Relaxed structures from a DFT study of these cases:
- solid Sn(C10H21N2)(hmds) (C10H21N2 has SMILES CC(C)(C)N=CC[N-]C(C)(C)C); molecular crystal, 2 formula units per primitive cell, an ordered model of a disordered crystal
- gaseous Sn(C10H21N2)(hmds) (C10H21N2 has SMILES CC(C)(C)N=CC[N-]C(C)(C)C); 2 formula units per primitive cell, an ordered model of a disordered crystal

They can include metastable forms, forms that only their symmetry keeps from distorting, and reference structures, such as a clean host or a free molecule. Many lattices were held, and may come from another functional.

The crystal (SnSi2C16H39N3), relaxed in rev-vdW-DF2 with the lattice free:
{"group": "P-1", "cell": {"a": 9.146, "b": 10.089, "c": 13.432, "alpha": 81.11, "beta": 85.88, "gamma": 65.47}, "sites": [["C", "2i", 0.0224, 0.6616, 0.8303], ["C", "2i", 0.077, 0.9973, 0.6757], ["C", "2i", 0.0806, 0.4657, 0.6656], ["C", "2i", 0.1045, 0.3675, 0.2214], ["C", "2i", 0.1558, 0.3126, 0.6417], ["C", "2i", 0.177, 0.2453, 0.311], ["C", "2i", 0.2092, 0.0526, 0.6802], ["C", "2i", 0.2205, 0.591, 0.4301], ["C", "2i", 0.2392, 0.3613, 0.1449], ["C", "2i", 0.2811, 0.9641, 0.085], ["C", "2i", 0.3115, 0.0285, 0.5838], ["C", "2i", 0.3164, 0.9696, 0.7723], ["C", "2i", 0.3335, 0.6941, 0.9867], ["C", "2i", 0.4138, 0.3137, 0.8782], ["C", "2i", 0.4213, 0.759, 0.3716], ["C", "2i", 0.4735, 0.561, 0.6777], ["H", "2i", 0.001, 0.0539, 0.6088], ["H", "2i", 0.0015, 0.9837, 0.2571], ["H", "2i", 0.0302, 0.2298, 0.1434], ["H", "2i", 0.0334, 0.5373, 0.5927], ["H", "2i", 0.0717, 0.5772, 0.8961], ["H", "2i", 0.0837, 0.2391, 0.366], ["H", "2i", 0.1195, 0.6917, 0.4487], ["H", "2i", 0.1229, 0.6584, 0.7789], ["H", "2i", 0.1324, 0.8783, 0.6711], ["H", "2i", 0.1518, 0.0153, 0.0668], ["H", "2i", 0.1729, 0.514, 0.4121], ["H", "2i", 0.1847, 0.4911, 0.681], ["H", "2i", 0.1903, 0.4401, 0.0761], ["H", "2i", 0.2122, 0.7564, 0.9549], ["H", "2i", 0.2364, 0.2924, 0.5756], ["H", "2i", 0.2373, 0.1367, 0.2848], ["H", "2i", 0.2393, 0.0889, 0.516], ["H", "2i", 0.2453, 0.9839, 0.8427], ["H", "2i", 0.2663, 0.2655, 0.3502], ["H", "2i", 0.2957, 0.5401, 0.498], ["H", "2i", 0.2965, 0.0059, 0.1529], ["H", "2i", 0.2988, 0.2511, 0.1213], ["H", "2i", 0.3147, 0.8597, 0.3846], ["H", "2i", 0.3294, 0.3885, 0.1767], ["H", "2i", 0.3444, 0.0029, 0.0219], ["H", "2i", 0.3526, 0.4325, 0.8824], ["H", "2i", 0.3559, 0.5768, 0.9997], ["H", "2i", 0.3627, 0.9105, 0.5764], ["H", "2i", 0.3674, 0.2573, 0.9411], ["H", "2i", 0.3744, 0.8513, 0.766], ["H", "2i", 0.3765, 0.2935, 0.8079], ["H", "2i", 0.3915, 0.5636, 0.7422], ["H", "2i", 0.4024, 0.5992, 0.6079], ["H", "2i", 0.4107, 0.0096, 0.7771], ["H", "2i", 0.4124, 0.061, 0.5855], ["H", "2i", 0.4206, 0.707, 0.929], ["H", "2i", 0.4762, 0.3583, 0.3158], ["H", "2i", 0.4846, 0.7112, 0.4442], ["H", "2i", 0.4993, 0.2069, 0.6815], ["N", "2i", 0.0369, 0.5134, 0.2554], ["N", "2i", 0.1292, 0.2093, 0.6968], ["N", "2i", 0.2635, 0.6956, 0.2079], ["Si", "2i", 0.3529, 0.626, 0.3246], ["Si", "2i", 0.361, 0.7569, 0.1069], ["Sn", "2i", 0.0328, 0.7076, 0.162]]}

A free molecule (16 C, 39 H, 3 N, 2 Si and 1 Sn atoms), relaxed in rev-vdW-DF2:
61
pbc="F F F"
H 2.218 0.602 3.169
H 1.352 2.537 1.978
H 2.977 2.189 1.409
H 3.013 -1.343 3.91
H 1.271 -1.141 4.276
H 1.988 -2.765 4.194
H 0.315 -3.561 2.471
H 0.002 -2.565 1.019
H -0.478 -1.969 2.624
H 2.794 -3.73 2.009
H 2.512 -2.853 0.48
H 3.737 -2.259 1.632
H -0.37 3.721 -0.052
H 0.674 4.904 -0.89
H 1.096 4.357 0.743
H 1.464 1.759 -2.722
H 0.826 3.412 -2.846
H -0.161 2.136 -2.074
H 3.422 3.646 -0.132
H 3.531 2.522 -1.515
H 2.97 4.202 -1.753
H -1.929 -4.081 -2.259
H -2.322 -3.458 -0.637
H -0.63 -3.784 -1.081
H -3.88 -1.067 -2.246
H -3.275 -1.885 -3.703
H -2.923 -0.161 -3.442
H 0.071 -0.713 -3.935
H -0.6 -2.307 -4.347
H 0.8 -2.188 -3.258
H -3.94 -1.511 -0.055
H -4.121 -0.52 1.408
H -2.912 -1.825 1.359
H -2.279 2.427 -1.002
H -3.731 2.096 -0.03
H -3.517 1.307 -1.611
H -0.914 0.261 2.414
H -2.264 1.412 2.315
H -0.707 1.804 1.539
C 1.935 0.537 2.108
N 1.638 -0.576 1.55
N 1.42 1.672 0.015
N -0.895 -0.531 -0.851
Sn 1.264 -0.318 -0.77
C 1.922 1.811 1.343
C 2.008 -1.762 3.743
C 0.295 -2.533 2.079
C 2.746 -2.732 1.548
C 0.673 4.03 -0.22
C 0.863 2.523 -2.197
C 2.937 3.337 -1.071
C 1.676 -1.883 2.254
C 1.484 2.872 -0.838
C -1.592 -3.399 -1.46
C -3.024 -1.133 -2.934
C -0.155 -1.713 -3.53
C -3.384 -1.027 0.761
C -2.989 1.637 -0.705
C -1.411 0.989 1.756
Si -1.399 -1.633 -2.107
Si -2.088 0.223 0.17
